Relaxed point defects in PbTiO4 (I41md)

Each is one defect in a periodic cell, named by the atoms that it adds and removes. Nearby atoms may have rearranged, and its site needn't be the most stable one. Unless it was free, the lattice is the bulk crystal's, which may come from another functional.

O in place of one Ti atom (O49Pb12Ti11, charge -4), loosely relaxed in r2SCAN:
72
Lattice="6.7447 -6.7447 0 3.3723 -3.3723 9.6153 -3.3723 -10.117 3.2051" pbc="T T T"
O 2.065 -3.393 1.316
O 4.626 -10.132 1.409
O 5.228 -7.01 1.502
Ti 3.183 -6.712 1.59
O 1.276 -6.675 1.711
Pb -0.024 -3.066 1.66
O 5.948 -7.861 2.4
O 3.251 -7.986 3.022
O 3.334 -5.416 3.009
O 3.309 -14.699 3.119
O 3.369 -12.181 3.066
Pb 3.404 -16.783 3.222
O 0.151 -11.48 3.246
Pb 3.425 -10.076 3.179
Ti -0.1 -6.641 3.183
Pb 3.096 -3.32 3.226
O 0.144 -8.731 3.321
O -0.155 -4.758 3.282
O 0.854 -2.446 3.567
O -1.805 -10.156 4.625
O 1.209 -13.485 4.695
O 5.448 -13.535 4.669
Ti -0.043 -10.092 4.733
O 5.346 -6.816 4.743
O 1.283 -6.657 4.678
Pb 3.309 -13.36 4.835
Pb 3.346 -6.688 4.834
Ti 6.786 -10.182 4.853
O 2.138 -10.091 4.911
O 4.788 -10.022 4.898
O 2.097 -3.753 5.146
O 0.121 -11.401 6.231
O 0.063 -8.854 6.22
O 6.681 -11.468 6.35
O 6.845 -8.9 6.27
Pb 6.713 -6.747 6.292
Ti 3.365 -10.082 6.365
Pb -0.006 -6.796 6.434
Ti 3.45 -3.46 6.418
O 3.423 -11.996 6.54
O 3.322 -14.584 6.552
O 3.292 -8.062 6.589
O 3.519 -5.405 6.65
O 2.042 -10.062 7.857
O 8.862 -10.123 7.893
O 4.653 -9.982 7.87
O 4.718 -16.698 7.958
Ti 3.311 -13.536 7.991
Pb -0.034 -10.15 8.013
Pb 6.757 -10.12 8.049
Ti 3.473 -6.776 8.032
O 1.286 -13.425 8.114
O 5.448 -6.833 8.126
O 5.383 -13.551 8.156
O 1.322 -6.731 8.164
O 3.409 -5.415 9.368
O 3.281 -14.699 9.492
O 3.382 -12.104 9.461
Ti 6.73 -13.471 9.553
Pb 3.316 -10.031 9.599
O 3.339 -7.954 9.559
O 6.559 -11.495 9.714
O 6.799 -15.535 9.802
O 0.008 -11.489 9.788
O 6.824 -8.815 9.769
Ti 6.694 -16.879 11.142
O 5.476 -13.54 11.061
O 1.33 -13.425 11.115
Pb 3.412 -13.375 11.205
O 4.713 -16.879 11.286
O 2.003 -10.182 11.37
Ti 3.449 -16.775 12.78

O in place of one Ti atom (O49Pb12Ti11, charge -1, atomic moments summing to 0.9 μB), loosely relaxed in r2SCAN:
72
Lattice="6.7447 -6.7447 0 3.3723 -3.3723 9.6153 -3.3723 -10.117 3.2051" pbc="T T T"
O 2.108 -3.342 1.399
O 4.685 -10.129 1.49
Ti 3.119 -6.713 1.573
Pb 0.032 -3.434 1.608
O 1.285 -6.785 1.687
O 5.348 -6.536 1.934
O 3.384 -14.761 3.098
O 3.363 -12.204 3.058
O 3.409 -7.992 3.061
O 6.065 -6.816 3.065
O 3.197 -5.44 3.088
Ti 0.057 -13.403 3.17
Pb -3.296 -10.109 3.194
Pb 3.358 -10.098 3.212
Ti -0.107 -6.732 3.227
Pb 3.304 -3.345 3.222
O 0.167 -11.499 3.271
O 0.045 -8.785 3.298
O 0.039 -4.836 3.31
O 6.802 -9.047 3.381
O 5.465 -6.538 4.244
O 1.25 -13.557 4.686
O 5.425 -13.499 4.662
O -1.872 -10.25 4.673
O 1.187 -6.82 4.7
Pb 3.331 -13.418 4.823
Ti -0.091 -10.096 4.766
Ti 6.744 -10.111 4.805
Pb 3.24 -6.75 4.811
O 4.733 -10.165 4.921
O 2.084 -10.043 4.941
O 2.042 -3.394 5.009
O 0.089 -11.404 6.239
O -0.057 -8.846 6.246
O 6.758 -11.46 6.33
Ti 3.396 -10.155 6.344
O 6.665 -8.861 6.281
Pb 6.677 -13.527 6.464
O 3.347 -12.037 6.542
O 3.481 -8.038 6.504
O 3.424 -5.412 6.508
O 3.503 -14.574 6.566
O 2.06 -10.002 7.833
O 4.727 -16.953 7.942
O 4.655 -10.098 7.886
O 8.861 -10.118 7.905
Ti 3.392 -13.532 7.997
Pb 6.753 -10.152 8.048
Pb -0.006 -10.128 8.01
Ti 3.465 -6.721 7.979
O 1.328 -13.484 8.136
O 5.467 -6.721 8.082
O 5.422 -13.453 8.238
O 1.371 -6.781 8.154
O 3.436 -8.026 9.445
O 3.336 -14.787 9.462
O 3.341 -12.177 9.481
O 3.351 -5.476 9.454
Pb 3.518 -16.888 9.587
Ti 0.059 -13.463 9.58
Ti 6.835 -13.499 9.593
Pb 3.303 -10.115 9.573
O 6.782 -15.521 9.8
O 0.067 -11.482 9.796
O 6.823 -11.455 9.813
O 6.741 -8.81 9.785
O 1.317 -13.552 11.044
O 5.504 -13.471 11.052
Ti 6.766 -16.875 11.184
Pb 3.414 -13.463 11.209
O 2.02 -10.119 11.344
O 4.758 -16.929 11.366

O in place of one Ti atom (O49Pb12Ti11, charge -3, atomic moments summing to 0.9 μB), loosely relaxed in r2SCAN:
72
Lattice="6.7447 -6.7447 0 3.3723 -3.3723 9.6153 -3.3723 -10.117 3.2051" pbc="T T T"
O 2.106 -3.399 1.337
O 4.687 -10.069 1.479
O 5.255 -6.807 1.563
Ti 3.088 -6.668 1.591
Pb 0.028 -3.27 1.634
O 1.237 -6.656 1.702
O 5.733 -7.766 2.328
O 3.215 -7.977 2.995
O 3.319 -5.413 3.021
O 3.321 -14.716 3.109
O 3.383 -12.183 3.071
Pb -3.272 -10.068 3.177
Pb 3.4 -10.069 3.198
Ti -0.138 -6.692 3.206
Pb 3.163 -3.319 3.216
O 0.149 -11.475 3.262
O 0.124 -8.75 3.317
O -0.136 -4.812 3.314
O 0.647 -2.415 3.47
O 5.45 -13.569 4.693
O 1.231 -13.496 4.688
O -1.838 -10.162 4.676
O 5.347 -6.8 4.725
O 1.289 -6.696 4.69
Pb 3.33 -13.399 4.838
Ti 6.741 -10.154 4.843
Ti -0.062 -10.092 4.751
Pb 3.347 -6.728 4.821
O 2.126 -10.083 4.93
O 4.775 -10.014 4.9
O 2.093 -3.628 5.08
O 0.092 -11.4 6.241
O 0.052 -8.852 6.237
O 6.705 -11.466 6.335
O 6.832 -8.896 6.277
Pb 6.715 -6.753 6.288
Ti 3.372 -10.106 6.378
Pb 0.016 -6.793 6.449
O 3.428 -12.015 6.533
O 3.347 -14.608 6.559
O 3.315 -8.07 6.613
O 3.458 -5.393 6.633
O 2.03 -10.091 7.846
O 4.709 -16.76 7.943
O 8.872 -10.121 7.889
O 4.659 -10.025 7.872
Ti 3.319 -13.55 7.987
Pb -0.047 -10.129 8.023
Pb 6.767 -10.124 8.048
Ti 3.477 -6.748 7.991
O 1.313 -13.431 8.12
O 5.446 -6.781 8.114
O 5.423 -13.525 8.186
O 1.353 -6.717 8.177
O 3.335 -14.715 9.487
O 3.411 -12.128 9.468
O 3.352 -7.989 9.521
O 3.394 -5.444 9.452
Ti 0.066 -13.537 9.597
Ti 6.76 -13.446 9.56
Pb 3.292 -10.066 9.581
O 6.841 -15.514 9.814
O 0.021 -11.482 9.796
O 6.651 -11.469 9.757
O 6.767 -8.796 9.75
O 1.359 -13.46 11.065
O 5.515 -13.533 11.055
Ti 6.704 -16.868 11.151
Pb 3.443 -13.41 11.21
O 4.721 -16.869 11.291
O 2.001 -10.188 11.367
Ti 3.474 -16.776 12.769

O in place of one Ti atom (O49Pb12Ti11, charge +1, atomic moments summing to 0.8 μB), loosely relaxed in r2SCAN:
72
Lattice="6.7447 -6.7447 0 3.3723 -3.3723 9.6153 -3.3723 -10.117 3.2051" pbc="T T T"
O 2.086 -3.306 1.445
O 4.67 -10.142 1.451
Pb 0.01 -3.495 1.503
Ti 3.089 -6.718 1.599
O 1.269 -6.65 1.723
O 5.537 -7.165 1.915
O 3.371 -8.02 3.018
O 6.292 -7.318 2.971
O 3.427 -5.487 3.015
O 3.318 -14.782 3.081
O 3.357 -12.233 3.053
Pb 3.405 -10.13 3.208
O 6.547 -8.628 3.205
Ti -0.129 -6.871 3.182
Pb 3.367 -3.389 3.199
O 0.119 -11.456 3.268
O 0.068 -8.734 3.274
O 0.009 -4.552 3.343
O 1.255 -13.454 4.662
O 5.464 -13.439 4.653
O -1.847 -10.124 4.67
O 1.224 -6.678 4.656
O 5.317 -6.72 4.732
Pb 3.346 -13.494 4.822
Ti -0.052 -10.177 4.783
Pb 3.27 -6.765 4.819
Ti 6.748 -10.272 4.927
O 2.103 -10.086 4.922
O 4.779 -10.077 4.928
O 2.03 -3.353 4.917
O 6.831 -8.834 6.246
O -0.003 -11.401 6.27
O 6.764 -11.426 6.328
Ti 3.401 -10.158 6.348
O -0.011 -8.872 6.259
Pb -0.016 -6.804 6.433
Pb 6.595 -6.746 6.402
O 3.415 -12.079 6.501
O 3.35 -5.376 6.545
O 3.425 -14.685 6.567
O 3.36 -8.072 6.571
O 2.103 -10.127 7.811
O 4.663 -16.933 7.93
O 4.7 -10.092 7.858
O 8.86 -10.122 7.886
Ti 3.324 -6.724 7.932
Ti 3.384 -13.549 7.95
Pb 0.052 -10.114 8.028
O 1.334 -13.46 8.139
Pb 6.773 -10.026 8.082
O 1.343 -6.73 8.138
O 5.437 -13.475 8.162
O 5.384 -6.727 8.182
O 3.419 -14.775 9.439
O 3.372 -8.07 9.392
O 3.423 -12.19 9.476
O 3.353 -5.469 9.46
Ti 0.02 -13.461 9.551
Ti 6.751 -13.417 9.593
Pb 3.318 -10.142 9.559
O 6.751 -15.524 9.763
O -0.01 -11.463 9.753
O 6.751 -11.424 9.78
O 6.784 -8.757 9.826
O 1.335 -13.488 10.981
O 5.51 -13.487 11.055
Ti 6.658 -16.828 11.17
Pb 3.424 -13.488 11.18
O 4.68 -16.873 11.31
O 2.019 -10.109 11.348
Pb 0.144 -13.492 12.742
Ti 3.397 -16.799 12.779

O in place of one Pb atom (O49Pb11Ti12, charge -2), loosely relaxed in r2SCAN:
72
Lattice="6.7447 -6.7447 0 3.3723 -3.3723 9.6153 -3.3723 -10.117 3.2051" pbc="T T T"
O 2.054 -3.294 1.424
O 4.655 -10.085 1.458
Ti 3.489 -6.765 1.575
Pb -0.023 -3.218 1.596
O 1.294 -6.734 1.735
O 5.299 -6.751 1.964
O 3.354 -14.8 3.006
O 3.264 -5.447 3.048
O 3.371 -12.219 3.09
O 3.262 -8.062 3.074
Pb 3.384 -10.152 3.24
Ti 0.028 -6.725 3.161
Pb 3.345 -3.367 3.201
O 0.007 -11.451 3.331
O -0.007 -4.672 3.323
O 0.001 -8.758 3.352
O 6.753 -8.759 3.376
O 1.277 -6.712 4.648
O 1.25 -13.505 4.659
O 5.462 -13.475 4.652
O 5.473 -6.753 4.704
Pb 3.358 -13.597 4.77
Ti -0.178 -10.121 4.784
Ti 6.838 -10.141 4.785
Pb 3.388 -6.741 4.768
O 2.032 -3.393 4.912
O 2.062 -10.144 4.974
O 4.741 -10.102 4.989
O -1.989 -10.143 5.058
Ti 3.366 -16.836 6.298
O 0.064 -11.398 6.278
O 6.784 -11.401 6.291
Ti 3.352 -10.218 6.34
O 6.866 -8.879 6.338
O 0.048 -8.836 6.262
Pb -0.007 -6.752 6.396
Pb 6.756 -6.757 6.408
O 3.396 -14.826 6.541
O 3.396 -12.172 6.522
O 3.338 -8.073 6.529
O 3.384 -5.412 6.496
O 4.647 -16.852 7.888
O 2.094 -10.111 7.889
O 4.633 -10.07 7.879
Ti 3.347 -6.805 7.886
Ti 3.412 -13.483 8.012
O 8.947 -10.377 8.038
Pb -0.014 -10.125 8.033
O 1.368 -13.496 8.11
O 5.422 -13.481 8.135
Pb 6.724 -10.15 8.078
O 1.342 -6.736 8.125
O 5.384 -6.744 8.131
O 9.576 -10.663 9.259
O 3.335 -5.283 9.3
O 3.424 -12.187 9.437
O 3.425 -14.753 9.46
O 3.371 -7.903 9.472
Ti 6.749 -13.605 9.587
Ti 0.185 -13.523 9.626
Pb 3.37 -10.056 9.621
O 6.768 -15.496 9.711
O -0.071 -11.497 9.75
O 6.732 -11.457 9.79
O 6.731 -8.763 9.768
O 1.382 -13.469 10.878
O 5.485 -13.512 11.063
Pb 3.401 -13.453 11.243
Ti 6.758 -17.047 11.278
O 2.027 -10.13 11.33
O 4.683 -16.855 11.367
Ti 3.368 -16.844 12.769

O in place of one Pb atom (O49Pb11Ti12, charge -4), loosely relaxed in r2SCAN:
72
Lattice="6.7447 -6.7447 0 3.3723 -3.3723 9.6153 -3.3723 -10.117 3.2051" pbc="T T T"
O 4.64 -10.063 1.441
O 2.149 -3.391 1.492
Ti 3.526 -6.767 1.57
O 1.3 -6.708 1.722
Pb 0.013 -3.42 1.69
O 5.34 -6.756 1.85
O 3.395 -14.785 3.014
O 3.369 -12.202 3.071
O 3.291 -8.033 3.069
O 3.307 -5.468 3.07
Pb 3.34 -10.137 3.208
Ti 0.074 -6.795 3.159
O 0.033 -8.77 3.327
O 0.041 -11.467 3.365
O 6.736 -8.767 3.363
O -0.002 -4.721 3.373
O 5.466 -13.503 4.638
O 1.295 -13.512 4.672
O 1.276 -6.734 4.651
O 5.486 -6.722 4.657
Pb 3.381 -13.57 4.774
Ti -0.136 -10.136 4.79
Ti 6.835 -10.061 4.803
Pb 3.396 -6.731 4.822
O 4.7 -10.079 4.933
O 2.017 -3.317 4.899
O 2.057 -10.083 4.967
O -1.947 -10.096 5.077
Ti 3.375 -16.837 6.257
O 0.081 -11.382 6.271
O 6.734 -11.381 6.261
Ti 3.377 -9.97 6.335
O 0.065 -8.813 6.251
O 6.665 -8.823 6.251
Pb 6.695 -13.471 6.393
O 3.385 -14.845 6.526
Pb 0.042 -13.484 6.452
O 3.387 -12.182 6.526
O 3.383 -8.051 6.543
O 3.341 -5.392 6.504
O 8.764 -9.907 7.688
O 4.665 -16.884 7.87
O 2.113 -10.1 7.854
O 4.667 -10.092 7.877
Ti 3.325 -13.412 7.957
Pb 0.006 -10.055 8.014
Pb 6.767 -10.111 8.049
O 1.362 -13.489 8.131
O 5.381 -13.466 8.137
O 1.256 -6.838 8.082
O 5.437 -6.703 8.135
Ti 3.354 -6.548 8.083
O 2.612 -5.153 9.069
O 3.407 -14.751 9.456
O 3.369 -12.191 9.451
O 3.346 -7.948 9.455
Pb 3.394 -16.836 9.592
Ti 6.724 -13.576 9.568
Pb 3.366 -10.079 9.602
Ti 6.744 -6.759 9.587
O 6.726 -15.468 9.726
O 0.091 -11.395 9.706
O 3.865 -5.349 9.731
Ti 0.012 -13.451 9.782
O 6.691 -11.434 9.764
O 6.725 -8.754 9.764
O 1.285 -13.5 11.044
O 5.424 -13.48 11.062
Pb 3.315 -13.511 11.229
Ti 6.769 -17.036 11.284
O 2.049 -10.092 11.335
O 4.702 -16.892 11.352

O in place of one Pb atom (O49Pb11Ti12, charge -1, atomic moments summing to 0.9 μB), loosely relaxed in r2SCAN:
72
Lattice="6.7447 -6.7447 0 3.3723 -3.3723 9.6153 -3.3723 -10.117 3.2051" pbc="T T T"
O 2.047 -3.261 1.425
O 4.697 -10.037 1.453
Ti 3.498 -6.75 1.585
O 1.271 -6.718 1.722
Pb 0.003 -3.396 1.669
O 5.301 -6.728 1.953
O 3.343 -14.805 2.999
O 3.251 -5.426 3.027
O 3.368 -12.22 3.097
O 3.266 -8.054 3.053
Pb 3.407 -10.149 3.242
Ti 0.04 -6.788 3.176
Pb 3.339 -3.35 3.206
O 0.024 -11.441 3.333
O 0.012 -8.766 3.335
O 6.749 -8.787 3.36
O -0.001 -4.715 3.391
O 1.25 -13.508 4.661
O 5.469 -13.498 4.662
O 5.472 -6.772 4.693
O 1.294 -6.736 4.657
Pb 3.399 -6.72 4.742
Pb 3.37 -13.616 4.777
Ti -0.166 -10.114 4.798
Ti 6.849 -10.124 4.801
O 2.032 -3.372 4.919
O 2.048 -10.136 4.961
O 4.737 -10.101 4.997
O -1.985 -10.138 5.052
Ti 3.384 -16.867 6.288
O 0.065 -11.391 6.279
O 6.783 -11.382 6.323
Ti 3.325 -10.245 6.327
O 0.036 -8.823 6.269
O 6.851 -8.872 6.367
Pb 0.015 -6.735 6.403
Pb 6.726 -6.748 6.41
O 3.386 -12.181 6.525
O 3.334 -8.087 6.512
O 3.408 -5.418 6.477
O 3.411 -14.838 6.554
Ti 3.355 -6.848 7.837
O 4.634 -16.891 7.895
O 2.068 -10.114 7.887
O 4.567 -10.065 7.885
Ti 3.441 -13.492 8.004
O 8.934 -10.385 8.001
Pb -0.031 -10.116 8.034
O 1.387 -13.503 8.109
O 5.446 -13.469 8.142
Pb 6.639 -10.119 8.074
O 1.388 -6.699 8.129
O 5.357 -6.708 8.14
O 9.44 -10.716 9.254
O 3.337 -5.146 9.275
O 3.419 -12.205 9.45
O 3.443 -14.758 9.456
O 3.37 -7.889 9.464
Ti 6.752 -13.599 9.587
Ti 0.238 -13.523 9.607
Pb 3.321 -10.074 9.623
O 6.78 -15.479 9.705
O 6.73 -8.746 9.745
O -0.036 -11.498 9.76
O 6.75 -11.423 9.755
O 1.373 -13.501 10.925
O 5.519 -13.492 11.058
Pb 3.422 -13.477 11.232
Ti 6.759 -17.04 11.284
O 2.018 -10.111 11.345
O 4.672 -16.839 11.362
Ti 3.391 -16.832 12.77

O in place of one Pb atom (O49Pb11Ti12, charge -3, atomic moments summing to 0.9 μB), loosely relaxed in r2SCAN:
72
Lattice="6.7447 -6.7447 0 3.3723 -3.3723 9.6153 -3.3723 -10.117 3.2051" pbc="T T T"
O 4.673 -10.063 1.433
O 2.088 -3.344 1.47
Ti 3.531 -6.76 1.566
O 1.299 -6.71 1.741
Pb 0.003 -3.494 1.72
O 5.348 -6.748 1.839
O 3.388 -14.768 3.019
O 3.374 -12.187 3.096
O 3.306 -8.036 3.059
O 3.311 -5.459 3.057
Pb 3.379 -10.123 3.212
Ti 0.057 -6.807 3.176
O 0.02 -8.772 3.331
O 6.734 -8.792 3.331
O 0.023 -11.461 3.357
O -0.01 -4.749 3.425
O 1.271 -13.505 4.666
O 5.459 -13.517 4.655
O 1.29 -6.755 4.664
O 5.483 -6.737 4.653
Pb 3.369 -13.56 4.791
Ti -0.15 -10.137 4.792
Ti 6.838 -10.072 4.826
Pb 3.399 -6.735 4.799
O 2.018 -3.323 4.903
O 2.065 -10.074 4.97
O 4.717 -10.073 4.96
O -1.962 -10.108 5.057
Ti 3.374 -16.852 6.249
O 0.085 -11.379 6.271
O 6.747 -11.387 6.275
Ti 3.367 -10.045 6.332
O 0.047 -8.815 6.259
O 6.703 -8.826 6.269
Pb 0 -13.477 6.437
Pb 6.714 -13.474 6.402
O 3.38 -14.836 6.535
O 3.381 -12.146 6.533
O 3.365 -5.396 6.511
O 3.392 -8.033 6.565
O 8.79 -9.972 7.723
O 4.66 -16.888 7.863
O 2.117 -10.074 7.875
O 4.67 -10.08 7.882
Ti 3.298 -13.419 7.975
Pb 0.006 -10.073 8.018
Ti 3.353 -6.63 7.979
O 1.353 -13.471 8.115
O 5.399 -13.457 8.141
Pb 6.762 -10.107 8.053
O 1.303 -6.837 8.116
O 5.427 -6.718 8.116
O 2.599 -5.049 9.038
O 3.41 -14.742 9.45
O 3.376 -12.192 9.459
O 3.373 -7.932 9.471
Pb 3.391 -16.837 9.583
Ti 6.692 -13.589 9.571
Pb 3.387 -10.079 9.612
Ti 6.756 -6.761 9.564
O 3.77 -5.332 9.589
O 6.712 -15.469 9.726
O 0.06 -11.398 9.726
Ti 0.036 -13.428 9.772
O 6.701 -11.43 9.768
O 6.721 -8.742 9.765
O 1.304 -13.506 11.02
O 5.448 -13.477 11.07
Pb 3.342 -13.504 11.233
Ti 6.786 -17.013 11.297
O 2.05 -10.078 11.339
O 4.694 -16.869 11.36

Ti in place of one O atom (O47Pb12Ti13, charge +2), loosely relaxed in r2SCAN:
72
Lattice="6.7447 -6.7447 0 3.3723 -3.3723 9.6153 -3.3723 -10.117 3.2051" pbc="T T T"
O 4.751 -10.271 1.409
Ti 3.486 -6.616 1.556
O 5.415 -6.576 1.63
O 2.096 -3.395 1.589
Pb 0.054 -3.38 1.665
O 1.347 -6.809 1.783
O 3.553 -14.856 2.918
O 3.56 -8.08 2.942
O 3.418 -12.242 3.127
O 3.354 -5.527 3.081
Ti 0.01 -13.465 3.236
Pb 3.576 -10.163 3.211
Ti 0.023 -6.865 3.178
O -0.058 -8.827 3.306
O 6.525 -8.698 3.375
O -0.049 -4.69 3.404
O -0.027 -11.551 3.593
O 5.424 -13.49 4.636
O 1.247 -6.781 4.607
Pb 3.36 -13.743 4.739
O 1.278 -13.641 4.704
Pb 3.318 -7.017 4.71
Ti -0.015 -10.141 4.766
Ti 6.687 -10.08 4.764
O 2.031 -3.276 4.844
O -2.066 -10.114 4.936
O 2.092 -10.001 4.85
O 5.37 -6.387 4.933
O 4.736 -10.053 5.025
O 0.055 -8.77 6.217
O 0.207 -11.374 6.314
O 6.81 -11.385 6.259
Ti 3.263 -10.073 6.343
O 6.88 -8.811 6.254
Ti 3.362 -16.836 6.409
Pb 6.672 -13.442 6.38
O 3.26 -12.121 6.399
Ti 3.017 -3.026 6.418
Pb 0.089 -13.512 6.474
O 3.141 -5.509 6.46
Ti 4.905 -5.182 6.496
O 3.37 -14.804 6.603
O 3.326 -8.11 6.557
O 4.76 -16.956 7.535
Ti 3.405 -13.204 7.818
O 4.624 -10.237 7.803
O 2.168 -10.082 7.925
O 8.752 -10.059 7.932
O 5.316 -6.326 7.938
Pb 6.664 -10.054 7.977
Pb 0.1 -9.966 7.952
O 1.289 -6.871 8.132
Ti 3.157 -6.89 8.09
O 5.329 -13.467 8.165
O 1.419 -13.724 8.305
O 3.307 -12.231 9.38
O 3.544 -8.056 9.443
O 3.269 -5.519 9.47
Pb 3.97 -16.808 9.619
Ti 6.712 -13.328 9.621
Pb 3.519 -10.164 9.634
Pb 3.448 -3.456 9.574
O 6.616 -15.546 9.748
O 6.779 -11.432 9.698
O -0.163 -11.336 9.713
O 6.554 -8.76 9.723
O 1.08 -13.711 10.791
O 5.667 -13.418 11.101
Ti 6.923 -16.727 11.247
Pb 3.514 -13.67 11.211
O 2.065 -10.044 11.266
O 4.784 -16.893 11.714

Ti in place of one O atom (O47Pb12Ti13, charge +4), loosely relaxed in r2SCAN:
72
Lattice="6.7447 -6.7447 0 3.3723 -3.3723 9.6153 -3.3723 -10.117 3.2051" pbc="T T T"
O 2.085 -3.501 1.427
O 4.69 -10.204 1.468
O 5.379 -6.824 1.57
Ti 3.296 -6.643 1.607
Pb 0.02 -3.395 1.6
O 1.41 -6.62 1.836
Ti 6.544 -6.906 2.927
O 3.494 -14.838 3.027
O 3.425 -8.119 2.962
O 3.509 -12.273 3.163
Pb 3.28 -10.207 3.186
O 3.664 -5.494 3.242
Pb 3.204 -3.36 3.176
O 6.805 -8.768 3.334
Ti -0.08 -6.7 3.257
O -0.027 -11.492 3.417
O -0.036 -8.813 3.354
O -0.04 -4.728 3.364
O 5.549 -6.868 4.635
O 1.287 -6.796 4.648
O 5.458 -13.576 4.707
O 1.263 -13.548 4.704
Ti 6.611 -10.156 4.838
Ti -0.098 -10.088 4.756
Pb 3.32 -7.147 4.79
Pb 3.344 -13.71 4.852
O -2.079 -10.109 4.936
O 4.659 -10.041 4.882
O 1.991 -10.044 4.998
O 1.996 -3.344 4.967
O 6.701 -11.479 6.221
O 3.796 -5.454 6.196
O -0.139 -11.357 6.336
Ti 3.325 -10.152 6.336
O 6.633 -8.981 6.335
O 3.4 -12.162 6.356
O -0.14 -8.866 6.355
Pb 0.097 -6.795 6.421
O 3.213 -15.03 6.599
O 3.473 -8.164 6.642
O 8.848 -10.278 7.796
O 4.618 -10.65 7.923
O 2.222 -10.199 7.895
Ti 3.823 -6.674 7.93
O 1.329 -13.333 8.022
Pb 6.724 -10.256 8.035
Pb 0.184 -10.132 8.029
O 5.632 -6.681 8.001
Ti 1.95 -15.101 8.129
Ti 3.766 -12.807 8.07
O 5.452 -13.415 8.158
O 1.342 -6.688 8.164
O 3.303 -14.607 9.217
O 3.534 -7.948 9.358
O 3.5 -5.491 9.422
Pb 4.069 -17.067 9.478
Ti 6.924 -13.413 9.6
Ti -0.125 -13.348 9.572
O 6.812 -15.588 9.733
O 3.373 -12.074 9.7
Pb 3.504 -9.976 9.674
O 6.711 -8.834 9.699
O -0.078 -11.463 9.755
O 6.735 -11.486 9.833
O 5.448 -13.677 11.049
O 1.319 -13.582 10.951
Pb 3.38 -13.579 11.247
Ti 6.889 -16.757 11.28
O 2.106 -10.061 11.337
O 4.884 -16.839 11.561
Pb 0.099 -13.533 12.704
Ti 3.497 -16.88 12.763

Ti in place of one O atom (O47Pb12Ti13, charge +6), loosely relaxed in r2SCAN:
72
Lattice="6.7447 -6.7447 0 3.3723 -3.3723 9.6153 -3.3723 -10.117 3.2051" pbc="T T T"
O 4.644 -10.142 1.437
O 2.076 -3.382 1.374
Ti 3.467 -6.627 1.62
Pb -0.014 -3.515 1.559
O 1.435 -6.582 1.807
O 5.506 -6.574 1.772
O 3.426 -14.787 2.913
O 3.488 -8.049 2.949
O 3.387 -12.23 3.027
Pb 3.273 -10.177 3.11
Ti 6.846 -7.103 3.109
Ti 0.012 -6.794 3.148
Pb 3.175 -3.235 3.147
O 6.835 -8.88 3.264
O 0.018 -8.74 3.266
O 3.657 -5.371 3.332
O 0.093 -11.439 3.405
O -0.053 -4.717 3.351
O 5.503 -6.814 4.581
O 1.222 -6.636 4.635
Pb 3.357 -13.575 4.665
O 1.289 -13.527 4.692
O 5.425 -13.545 4.673
Ti -0.026 -10.013 4.741
Ti 6.632 -10.242 4.807
O -1.986 -10.061 4.923
O 4.684 -10.146 4.897
O 2.121 -9.816 4.901
Pb 3.011 -7.591 4.888
Ti 4.7 -5.18 4.949
O 2.023 -3.292 4.947
O 0.106 -11.292 6.204
O 0.111 -8.742 6.212
O 6.737 -11.359 6.278
O 6.698 -8.846 6.268
O 3.521 -5.627 6.256
Pb 6.681 -13.422 6.421
O 3.391 -12.337 6.437
Ti 3.479 -10.285 6.444
O 3.541 -8.263 6.745
O 4.698 -16.723 7.707
O 8.864 -10.179 7.82
O 4.694 -10.436 7.898
O 2.198 -10.319 7.872
Pb 0.12 -9.981 7.925
Pb 6.777 -10.059 8.047
Ti 3.632 -6.646 7.993
O 1.33 -13.396 8.078
O 1.299 -6.644 8.111
O 5.511 -6.587 8.058
O 5.347 -13.429 8.169
Ti 3.522 -13.098 8.162
O 3.109 -14.809 9.057
O 3.45 -7.991 9.347
O 3.384 -5.479 9.474
Pb 3.647 -16.919 9.554
Ti 6.872 -13.365 9.554
Ti -0.151 -13.146 9.596
O 6.818 -15.482 9.668
O 3.347 -12.129 9.658
O -0.105 -11.334 9.683
Pb 3.486 -10.031 9.653
O 6.784 -8.72 9.725
O 6.831 -11.358 9.837
O 1.267 -13.601 10.971
O 5.397 -13.563 10.974
Ti 6.875 -16.708 11.133
Pb 3.328 -13.63 11.227
O 4.762 -16.747 11.336
O 2.075 -10.011 11.291
Ti 3.479 -16.834 12.782
Pb 0.035 -13.492 12.792
